Relaxed structures: I-42d ZnSnP2(100) on P4/nmm LaSF(001)

1 cell of ZnSnP2(100) on 4 of LaSF(001), with [010] along [110]; the film is strained by +1.4% and +1.2% in the plane and −1.4% along its normal. The learned potential PET-MAD placed the film on the substrate, for up to three pairs of terminations. DFT then relaxed up to 6 Å on each side of the interface, with the rest of the substrate held and the rest of the film rigid, and the same atoms of each slab alone.

The interface (24 F, 24 La, 32 P, 24 S, 16 Sn and 16 Zn atoms), relaxed in r2SCAN+rVV10:
136
Lattice="4.0386 4.0386 0 -8.0772 8.0772 0 0 0 57.6" pbc="T T F"
S -2.017 4.04 7.24
S 2.022 4.04 7.24
S -6.056 8.078 7.24
S -2.017 8.078 7.24
La 0.004 2.014 8.135
La -4.034 6.053 8.135
La 0.004 6.053 8.135
La -4.034 10.092 8.135
F -4.033 4.034 9.752
F 0.006 4.034 9.752
F -2.017 6.054 9.75
F 2.022 6.054 9.75
F -8.072 8.072 9.752
F -4.033 8.072 9.752
F -6.055 10.093 9.75
F -2.017 10.093 9.75
La -2.017 4.037 11.356
La 2.022 4.037 11.356
La -6.056 8.076 11.356
La -2.017 8.076 11.356
S 0 2.019 12.18
S -4.039 6.058 12.18
S 0 6.058 12.18
S -4.039 10.097 12.18
S -2.019 4.039 14.286
S 2.019 4.039 14.286
S -6.058 8.077 14.286
S -2.019 8.077 14.286
La 0 2.019 15.108
La -4.039 6.058 15.108
La 0 6.058 15.108
La -4.039 10.097 15.108
F 0 0 16.699
F -2.019 2.019 16.699
F 2.019 2.019 16.699
F -4.039 4.039 16.699
F 0 4.039 16.699
F -6.058 6.058 16.699
F -2.019 6.058 16.699
F -4.039 8.077 16.699
La -2.019 4.039 18.29
La 2.019 4.039 18.29
La -6.058 8.077 18.29
La -2.019 8.077 18.29
S 0 2.019 19.112
S -4.039 6.058 19.112
S 0 6.058 19.112
S -4.039 10.097 19.112
S -2.019 4.039 21.218
S 2.019 4.039 21.218
S -6.058 8.077 21.218
S -2.019 8.077 21.218
La 0.003 2.02 22.031
La -4.043 10.094 22.035
La -4.048 6.056 22.057
La 0.01 6.06 22.06
F -1.959 2.001 23.618
F -4.04 4.041 23.634
F 0.023 4.013 23.647
F -4.065 8.093 23.649
F -2.076 10.112 23.624
F 0 0 23.661
F 2.013 2.015 23.655
F -2.021 6.061 23.663
La -1.994 4.043 25.222
La 2.044 4.026 25.237
La -6.083 8.08 25.23
La -2.049 8.079 25.243
S 0.156 6.044 26.061
S -4.188 6.062 26.093
S 0.013 2.004 26.25
S -4.077 10.104 26.232
P -1.909 4.977 28.151
P -2.023 7.258 28.192
Sn 0.312 4.273 29.371
Sn -3.989 4.033 29.486
Zn -3.685 7.993 29.644
Zn 3.108 4.167 29.689
P -4.246 10.122 30.548
P -0.304 2.122 30.736
P -4.22 6.124 30.887
P -0.042 6.125 31.1
Sn 1.797 1.996 32.137
Zn -2.164 6.119 32.186
Sn -2.275 10.158 32.224
Zn 1.929 6.125 32.31
P -2.172 4.12 33.496
P 1.952 4.104 33.582
P -2.3 8.04 33.601
P -6.227 8.128 33.729
Sn -0.173 4.093 34.992
Zn 3.866 4.092 34.989
Zn -4.207 8.128 34.992
Sn -0.169 8.129 34.993
P -4.21 10.149 36.252
P -0.252 1.987 36.378
P -4.127 6.195 36.38
P -0.17 6.109 36.505
Sn 1.85 2.071 37.769
Zn -2.191 6.112 37.766
Zn 1.851 6.109 37.768
Sn -2.192 10.151 37.768
P -2.191 4.091 39.028
P 1.931 4.176 39.156
P -2.272 8.044 39.155
P -6.227 8.128 39.282
Sn -0.173 4.093 40.545
Zn 3.866 4.092 40.542
Zn -4.207 8.128 40.545
Sn -0.169 8.129 40.546
P -4.21 10.149 41.804
P -0.252 1.987 41.931
P -4.127 6.195 41.932
P -0.17 6.109 42.058
Sn 1.85 2.071 43.322
Zn -2.191 6.112 43.318
Zn 1.851 6.109 43.321
Sn -2.192 10.151 43.321
P -2.191 4.091 44.581
P 1.931 4.176 44.709
P -2.272 8.044 44.708
P -6.227 8.128 44.835
Zn -4.236 8.095 46.044
Zn 3.866 4.085 46.11
Sn -0.18 4.151 46.096
Sn -0.131 8.181 46.138
P -4.253 10.071 47.233
P -0.177 2.073 47.455
P -4.285 6.24 47.553
P -0.121 6.143 47.74
Zn -2.258 6.939 48.469
Zn 2.024 5.507 48.712
Sn -2.416 9.717 48.935
Sn -6.167 9.941 48.9
P 2.745 3.915 50.282
P -7.171 7.876 50.334

The strained slab of I-42d ZnSnP2(100) alone (32 P, 16 Sn and 16 Zn atoms), relaxed in r2SCAN+rVV10:
64
Lattice="4.0386 4.0386 0 -8.0772 8.0772 0 0 0 35.84" pbc="T T F"
P -1.917 5.009 6.747
P -1.986 7.238 6.793
Sn -3.987 4.039 8.198
Sn 0.241 4.307 8.18
Zn -3.553 7.961 8.38
Zn 3.002 4.155 8.588
P -4.237 10.098 9.301
P -0.312 2.128 9.514
P -4.194 6.124 9.622
P -0.073 6.163 9.863
Sn 1.801 1.988 10.899
Zn -2.178 6.129 10.955
Sn -2.256 10.168 10.958
Zn 1.912 6.13 11.066
P -2.174 4.125 12.255
P 1.951 4.106 12.337
P -2.298 8.058 12.356
P -6.227 8.126 12.487
Sn -0.173 4.09 13.75
Zn 3.867 4.09 13.747
Zn -4.206 8.126 13.75
Sn -0.169 8.126 13.751
P -4.21 10.147 15.009
P -0.252 1.984 15.136
P -4.127 6.192 15.137
P -0.169 6.106 15.263
Sn 1.851 2.068 16.527
Zn -2.191 6.109 16.523
Zn 1.852 6.106 16.526
Sn -2.192 10.148 16.526
P -2.191 4.089 17.786
P 1.931 4.173 17.914
P -2.271 8.042 17.913
P -6.227 8.126 18.04
Sn -0.173 4.09 19.302
Zn 3.867 4.09 19.3
Zn -4.206 8.126 19.303
Sn -0.169 8.126 19.303
P -4.21 10.147 20.562
P -0.252 1.984 20.689
P -4.127 6.192 20.69
P -0.169 6.106 20.816
Sn 1.851 2.068 22.08
Zn -2.191 6.109 22.076
Zn 1.852 6.106 22.079
Sn -2.192 10.148 22.079
P -2.191 4.089 23.339
P 1.931 4.173 23.467
P -2.271 8.042 23.465
P -6.227 8.126 23.593
Zn -4.236 8.093 24.802
Sn -0.18 4.149 24.854
Zn 3.866 4.083 24.868
Sn -0.13 8.179 24.896
P -4.253 10.068 25.991
P -0.176 2.07 26.212
P -4.284 6.237 26.311
P -0.121 6.14 26.498
Zn -2.258 6.936 27.227
Zn 2.025 5.505 27.47
Sn -2.415 9.715 27.693
Sn -6.167 9.939 27.658
P 2.745 3.912 29.04
P -7.171 7.873 29.092
